Relaxed structures: Pm-3m Ba3SnO(110) on P21/c As2Se3(010)

4 cells of Ba3SnO(110) on 3 of As2Se3(010), with [1-1-2] along [201]; the film is strained by −2.8% and −3.7% in the plane and +2.3% along its normal. The learned potential PET-MAD placed the film on the substrate, for up to three pairs of terminations. DFT then relaxed up to 6 Å on each side of the interface, with the rest of the substrate held and the rest of the film rigid, and the same atoms of each slab alone.

The interface (60 As, 36 Ba, 12 O, 90 Se and 12 Sn atoms), relaxed in r2SCAN+rVV10:
210
Lattice="-4.4156 12.1222 0 -12.9189 0 0 0 0 50.4" pbc="T T F"
Se -14.912 10.37 7.199
Se -10.605 10.37 7.199
Se -6.299 10.37 7.199
Se -10.54 4.961 7.355
Se -6.233 4.961 7.355
Se -1.927 4.961 7.355
As -13.372 12.05 8.049
As -9.066 12.05 8.049
As -4.759 12.05 8.049
As -13.285 3.297 8.191
As -8.979 3.297 8.191
As -4.673 3.297 8.191
Se -12.588 7.639 8.248
Se -8.281 7.639 8.248
Se -3.975 7.639 8.248
Se -10.387 1.573 9.188
Se -6.081 1.573 9.188
Se -1.774 1.573 9.188
As -15.48 9.346 9.282
As -11.174 9.346 9.282
As -6.867 9.346 9.282
As -11.174 6.024 9.401
As -6.867 6.024 9.401
As -2.561 6.024 9.401
Se -12.748 11.004 10.107
Se -8.441 11.004 10.107
Se -4.135 11.004 10.107
Se -12.702 4.325 10.283
Se -8.396 4.325 10.283
Se -4.09 4.325 10.283
Se -13.102 7.921 12.183
Se -8.796 7.921 12.183
Se -4.489 7.921 12.183
Se -13.048 1.185 12.468
Se -8.742 1.185 12.468
Se -4.435 1.185 12.468
As -14.61 6.195 13.031
As -10.304 6.195 13.031
As -5.997 6.195 13.031
As -10.311 2.859 13.249
As -6.005 2.859 13.249
As -1.698 2.859 13.249
Se -15.42 10.65 13.296
Se -11.113 10.65 13.296
Se -6.807 10.65 13.296
Se -13.212 4.589 14.256
Se -8.906 4.589 14.256
Se -4.599 4.589 14.256
As -12.519 8.92 14.302
As -8.212 8.92 14.302
As -3.906 8.92 14.302
As -12.402 0.134 14.521
As -8.096 0.134 14.521
As -3.79 0.134 14.521
Se -15.256 7.246 15.083
Se -10.949 7.246 15.083
Se -6.643 7.246 15.083
Se -10.894 1.86 15.368
Se -6.588 1.86 15.368
Se -2.281 1.86 15.368
Se -15.053 10.262 17.174
Se -10.747 10.262 17.174
Se -6.441 10.262 17.174
Se -10.692 4.877 17.459
Se -6.385 4.877 17.459
Se -2.079 4.877 17.459
As -13.545 11.988 18.022
As -9.239 11.988 18.022
As -4.932 11.988 18.022
As -13.428 3.203 18.24
As -9.122 3.203 18.24
As -4.816 3.203 18.24
Se -12.735 7.533 18.287
Se -8.429 7.533 18.287
Se -4.123 7.533 18.287
Se -10.527 1.472 19.247
Se -6.221 1.472 19.247
Se -1.915 1.472 19.247
As -15.636 9.264 19.293
As -11.33 9.264 19.293
As -7.024 9.264 19.293
As -11.337 5.927 19.512
As -7.031 5.927 19.512
As -2.725 5.927 19.512
Se -12.899 10.938 20.074
Se -8.593 10.938 20.074
Se -4.287 10.938 20.074
Se -12.845 4.201 20.359
Se -8.539 4.201 20.359
Se -4.233 4.201 20.359
Se -13.102 7.921 22.165
Se -8.796 7.921 22.165
Se -4.489 7.921 22.165
Se -13.048 1.185 22.45
Se -8.742 1.185 22.45
Se -4.435 1.185 22.45
As -14.61 6.195 23.013
As -10.304 6.195 23.013
As -5.997 6.195 23.013
As -10.311 2.859 23.231
As -6.005 2.859 23.231
As -1.698 2.859 23.231
Se -15.42 10.65 23.278
Se -11.113 10.65 23.278
Se -6.807 10.65 23.278
Se -13.212 4.589 24.238
Se -8.906 4.589 24.238
Se -4.599 4.589 24.238
As -12.519 8.92 24.284
As -8.212 8.92 24.284
As -3.906 8.92 24.284
As -12.402 0.134 24.503
As -8.096 0.134 24.503
As -3.79 0.134 24.503
Se -15.256 7.246 25.065
Se -10.949 7.246 25.065
Se -6.643 7.246 25.065
Se -10.894 1.86 25.35
Se -6.588 1.86 25.35
Se -2.281 1.86 25.35
Se -6.724 10.468 26.963
Se -14.567 10.497 27.15
Se -10.409 10.025 27.298
Se -10.444 4.941 27.489
As -4.717 11.865 27.466
Se -1.881 4.832 27.695
Se -5.878 4.611 27.757
As -8.622 11.597 27.893
As -13.143 3.117 28.127
As -13.064 12.11 28.159
As -4.543 2.737 28.537
As -8.865 3.352 28.491
Se -12.801 7.585 28.55
As -16.405 10.244 28.653
Se -7.39 7.504 28.803
Se -1.518 1.27 29.008
Se -10.285 1.45 29.175
Se -3.924 7.203 29.348
As -11.237 5.926 29.507
As -11.185 9.19 29.478
Se -6.043 1.341 29.746
As -5.99 5.825 29.795
As -2.325 5.52 29.945
As -6.345 9.3 30.064
Se -12.492 3.962 30.34
Se -8.267 10.668 30.257
Se -12.573 10.945 30.347
Se -8.706 4.421 30.665
Se -3.497 3.542 30.758
Ba -9.053 7.552 31.6
Ba -14.781 8.817 31.565
Se -16.291 11.555 31.854
Ba -1.892 0.434 32.117
Ba -6.292 3.279 32.294
Ba -10.456 2.492 32.612
Ba -9.957 11.736 32.961
Ba -13.843 5.473 33.113
Ba -5.345 8.906 33.335
O -2.99 7.615 33.691
O -7.185 1.353 33.843
Sn -11.801 8.746 33.82
O -7.451 10.635 33.822
O -11.832 4.175 33.885
Sn -3.171 2.874 34.236
Sn -7.359 5.99 34.213
Sn -16.312 11.838 34.459
Ba -10.619 5.726 35.461
Ba -12.873 12.006 35.515
Ba -4.142 5.982 35.6
Ba -14.885 8.765 35.642
Ba -8.607 9 35.654
Ba -6.451 2.79 35.817
Ba -6.661 11.907 35.816
Ba -12.807 2.901 35.856
O -0.952 1.355 37.779
Sn -9.578 2.87 37.779
Ba -3.119 2.87 37.779
O -5.285 4.385 37.779
Sn -13.912 5.901 37.779
Ba -7.452 5.901 37.779
O -9.619 7.416 37.779
Ba -11.786 8.931 37.779
Sn -5.326 8.931 37.779
O -13.953 10.447 37.779
Ba -16.119 11.962 37.779
Sn -9.66 11.962 37.779
Ba -6.446 2.734 39.603
Ba -10.78 5.764 39.603
Ba -15.113 8.795 39.603
Ba -6.528 11.825 39.603
Ba -12.834 2.834 39.88
Ba -4.249 5.865 39.88
Ba -8.582 8.895 39.88
Ba -12.916 11.926 39.88
Sn -3.167 2.803 41.503
Sn -7.501 5.834 41.503
Sn -11.835 8.864 41.503
Sn -16.168 11.895 41.503
O -7.232 1.609 41.821
O -11.566 4.64 41.821
O -2.981 7.67 41.821
O -7.314 10.701 41.821
Ba -9.711 2.687 42.09
Ba -14.045 5.717 42.09
Ba -5.46 8.748 42.09
Ba -9.794 11.778 42.09
Ba -1.712 0.279 43.254
Ba -6.045 3.31 43.254
Ba -10.379 6.34 43.254
Ba -14.713 9.371 43.254

The strained slab of Pm-3m Ba3SnO(110) alone (36 Ba, 12 O and 12 Sn atoms), relaxed in r2SCAN+rVV10:
60
Lattice="-4.4156 12.1222 0 -12.9189 0 0 0 0 24" pbc="T T F"
Ba -1.619 0.319 6.494
Ba -5.951 3.351 6.492
Ba -10.286 6.38 6.493
Ba -14.617 9.416 6.491
Ba -9.644 2.689 7.745
Ba -13.982 5.725 7.745
Ba -5.391 8.749 7.743
Ba -9.729 11.781 7.744
O -7.136 1.655 7.939
O -11.469 4.686 7.94
O -2.883 7.72 7.937
O -7.219 10.746 7.942
Sn -3.097 2.819 8.335
Sn -7.43 5.848 8.335
Sn -11.764 8.879 8.335
Sn -16.098 11.91 8.335
Ba -12.746 2.874 9.998
Ba -4.162 5.902 10.005
Ba -8.493 8.935 9.997
Ba -12.829 11.964 10.002
Ba -6.348 2.783 10.123
Ba -10.68 5.815 10.125
Ba -15.015 8.846 10.123
Ba -6.429 11.876 10.125
O -0.865 1.391 12.014
Sn -9.491 2.907 12.014
Ba -3.032 2.907 12.014
O -5.198 4.422 12.014
Sn -13.825 5.937 12.014
Ba -7.365 5.937 12.014
O -9.532 7.452 12.014
Ba -11.699 8.968 12.014
Sn -5.239 8.968 12.014
O -13.866 10.483 12.014
Ba -16.032 11.998 12.014
Sn -9.573 11.998 12.014
Ba -6.359 2.77 13.838
Ba -10.693 5.801 13.838
Ba -15.027 8.831 13.838
Ba -6.441 11.862 13.838
Ba -12.747 2.871 14.116
Ba -4.162 5.901 14.116
Ba -8.495 8.932 14.116
Ba -12.829 11.962 14.116
Sn -3.081 2.84 15.738
Sn -7.414 5.87 15.738
Sn -11.748 8.901 15.738
Sn -16.081 11.931 15.738
O -7.146 1.646 16.056
O -11.479 4.676 16.056
O -2.894 7.707 16.056
O -7.228 10.738 16.056
Ba -9.625 2.723 16.325
Ba -13.958 5.754 16.325
Ba -5.373 8.784 16.325
Ba -9.707 11.815 16.325
Ba -1.625 0.316 17.489
Ba -5.959 3.346 17.489
Ba -10.292 6.377 17.489
Ba -14.626 9.408 17.489
